Relaxed structures from a DFT study of CH3CCHCCH adsorbed on Si-terminated NiSi2(111)

They can include metastable forms and reference structures, such as a clean host or a free molecule. Learned potentials proposed many of the starting structures, and made any amorphous part.

A slab (C5H5Ni36Si72), relaxed in rev-vdW-DF2 with the first 54 atoms held:
118
Lattice="11.5344 0 0 -5.7672 9.9891 0 0 0 27.5" pbc="T T F"
Si 0 2.22 6
Si 3.845 2.22 6
Si 7.69 2.22 6
Si -1.922 5.55 6
Si 1.922 5.55 6
Si 5.767 5.55 6
Si -3.845 8.879 6
Si 0 8.879 6
Si 3.845 8.879 6
Ni 1.922 1.11 6.785
Ni 5.767 1.11 6.785
Ni 9.612 1.11 6.785
Ni 0 4.44 6.785
Ni 3.845 4.44 6.785
Ni 7.69 4.44 6.785
Ni -1.922 7.769 6.785
Ni 1.922 7.769 6.785
Ni 5.767 7.769 6.785
Si 0 0 7.57
Si 3.845 0 7.57
Si 7.69 0 7.57
Si -1.922 3.33 7.57
Si 1.922 3.33 7.57
Si 5.767 3.33 7.57
Si -3.845 6.659 7.57
Si 0 6.659 7.57
Si 3.845 6.659 7.57
Si 1.922 1.11 9.139
Si 5.767 1.11 9.139
Si 9.612 1.11 9.139
Si 0 4.44 9.139
Si 3.845 4.44 9.139
Si 7.69 4.44 9.139
Si -1.922 7.769 9.139
Si 1.922 7.769 9.139
Si 5.767 7.769 9.139
Ni 0 0 9.924
Ni 3.845 0 9.924
Ni 7.69 0 9.924
Ni -1.922 3.33 9.924
Ni 1.922 3.33 9.924
Ni 5.767 3.33 9.924
Ni -3.845 6.659 9.924
Ni 0 6.659 9.924
Ni 3.845 6.659 9.924
Si 0 2.22 10.709
Si 3.845 2.22 10.709
Si 7.69 2.22 10.709
Si -1.922 5.55 10.709
Si 1.922 5.55 10.709
Si 5.767 5.55 10.709
Si -3.845 8.879 10.709
Si 0 8.879 10.709
Si 3.845 8.879 10.709
Si -1.897 3.308 12.276
Si 1.951 3.315 12.276
Si 5.802 3.301 12.275
Si 0.033 6.639 12.273
Si 3.883 6.636 12.272
Si -3.796 6.655 12.27
Si -5.738 9.977 12.274
Si -1.886 9.977 12.271
Si 1.951 9.965 12.272
Ni 5.831 5.528 13.03
Ni 3.879 8.854 13.049
Ni 0.028 2.206 13.066
Ni 3.873 2.199 13.081
Ni 7.719 2.185 13.081
Ni -1.886 5.529 13.07
Ni 1.958 5.531 13.067
Ni -3.804 8.883 13.082
Ni 0.029 8.858 13.055
Si 3.902 4.433 13.798
Si 5.811 7.738 13.815
Si 1.953 7.752 13.843
Si 1.951 1.115 13.871
Si 5.795 1.078 13.878
Si 9.647 1.079 13.858
Si 0.04 4.426 13.863
Si 7.738 4.404 13.856
Si -1.883 7.748 13.857
Si -0.004 2.221 15.44
Si 5.877 5.521 15.399
Si 0.079 8.821 15.432
Si 3.856 8.804 15.41
Si -3.781 8.895 15.435
Si 7.728 2.148 15.473
Si 3.904 2.219 15.458
Si -1.866 5.53 15.455
Si 1.985 5.535 15.456
Ni 3.962 4.462 16.063
Ni 5.851 7.729 16.112
Ni 5.77 1.04 16.205
Ni 9.668 1.022 16.172
Ni 1.934 1.216 16.175
Ni 0.051 4.435 16.178
Ni 7.771 4.374 16.169
Ni 1.971 7.724 16.169
Ni -1.883 7.763 16.175
Si -1.845 3.266 16.917
Si 5.819 3.295 16.89
Si 2.03 3.427 16.922
Si -3.789 6.609 16.885
Si 0.038 6.647 16.917
Si 3.936 6.646 16.864
Si 1.961 9.94 16.921
Si 5.815 9.864 16.868
Si -1.924 9.941 16.975
C 1.187 0.662 18.106
C 2.601 0.786 18.156
H 0.664 1.392 18.746
C 2.655 3.196 18.706
C 3.057 1.931 18.983
H 3.383 5.184 19.169
C 2.845 4.346 19.646
H 3.678 1.713 19.863
H 1.866 4.742 19.963
H 3.402 4.044 20.546

A slab (C5H5Ni36Si72), relaxed in rev-vdW-DF2 with the first 54 atoms held:
118
Lattice="11.5344 0 0 -5.7672 9.9891 0 0 0 27.5" pbc="T T F"
Si 0 2.22 6
Si 3.845 2.22 6
Si 7.69 2.22 6
Si -1.922 5.55 6
Si 1.922 5.55 6
Si 5.767 5.55 6
Si -3.845 8.879 6
Si 0 8.879 6
Si 3.845 8.879 6
Ni 1.922 1.11 6.785
Ni 5.767 1.11 6.785
Ni 9.612 1.11 6.785
Ni 0 4.44 6.785
Ni 3.845 4.44 6.785
Ni 7.69 4.44 6.785
Ni -1.922 7.769 6.785
Ni 1.922 7.769 6.785
Ni 5.767 7.769 6.785
Si 0 0 7.57
Si 3.845 0 7.57
Si 7.69 0 7.57
Si -1.922 3.33 7.57
Si 1.922 3.33 7.57
Si 5.767 3.33 7.57
Si -3.845 6.659 7.57
Si 0 6.659 7.57
Si 3.845 6.659 7.57
Si 1.922 1.11 9.139
Si 5.767 1.11 9.139
Si 9.612 1.11 9.139
Si 0 4.44 9.139
Si 3.845 4.44 9.139
Si 7.69 4.44 9.139
Si -1.922 7.769 9.139
Si 1.922 7.769 9.139
Si 5.767 7.769 9.139
Ni 0 0 9.924
Ni 3.845 0 9.924
Ni 7.69 0 9.924
Ni -1.922 3.33 9.924
Ni 1.922 3.33 9.924
Ni 5.767 3.33 9.924
Ni -3.845 6.659 9.924
Ni 0 6.659 9.924
Ni 3.845 6.659 9.924
Si 0 2.22 10.709
Si 3.845 2.22 10.709
Si 7.69 2.22 10.709
Si -1.922 5.55 10.709
Si 1.922 5.55 10.709
Si 5.767 5.55 10.709
Si -3.845 8.879 10.709
Si 0 8.879 10.709
Si 3.845 8.879 10.709
Si -1.886 3.305 12.272
Si 1.966 3.33 12.272
Si 5.801 3.309 12.273
Si -3.814 6.639 12.272
Si 0.033 6.647 12.278
Si 3.876 6.647 12.275
Si -5.736 9.962 12.27
Si -1.889 9.971 12.277
Si 1.952 9.963 12.28
Ni 0.059 2.196 13.027
Ni -1.89 5.522 13.049
Ni 3.879 2.207 13.063
Ni 7.727 2.194 13.059
Ni 5.798 5.531 13.055
Ni 1.961 5.558 13.089
Ni -3.814 8.856 13.061
Ni 0.035 8.858 13.072
Ni 3.875 8.855 13.081
Si 5.806 1.09 13.846
Si 9.667 1.097 13.804
Si 0.043 4.412 13.805
Si 7.716 4.418 13.84
Si -1.887 7.741 13.837
Si 1.971 1.083 13.853
Si 3.882 4.426 13.861
Si 5.801 7.743 13.86
Si 1.959 7.769 13.927
Si 0.098 2.178 15.395
Si 3.903 2.195 15.448
Si -1.907 5.48 15.427
Si 5.811 5.522 15.433
Si -3.792 8.841 15.448
Si 7.753 2.201 15.451
Si 1.97 5.558 15.475
Si 0.032 8.847 15.47
Si 3.889 8.857 15.476
Ni 5.827 1.085 16.139
Ni 9.716 1.114 16.069
Ni 0.054 4.375 16.077
Ni -1.883 7.705 16.127
Ni 2.007 1.062 16.167
Ni 3.882 4.425 16.168
Ni 7.713 4.407 16.155
Ni 5.809 7.739 16.167
Ni 1.954 7.804 16.279
Si 7.799 0.063 16.907
Si -1.858 3.307 16.875
Si 1.957 3.288 16.884
Si 5.807 3.29 16.888
Si -0.012 6.538 16.875
Si -3.793 6.626 16.893
Si 3.912 6.624 16.934
Si -1.847 9.934 16.917
Si -5.711 9.98 16.881
C 1.574 7.704 18.273
C 0.58 6.829 18.581
C 2.289 9.963 18.77
C 2.098 8.695 19.201
H 9.27 1.648 19.373
H 7.532 1.907 19.55
H 0.154 6.661 19.577
C 8.327 1.148 19.652
H 2.152 8.43 20.268
H 8.385 0.852 20.71
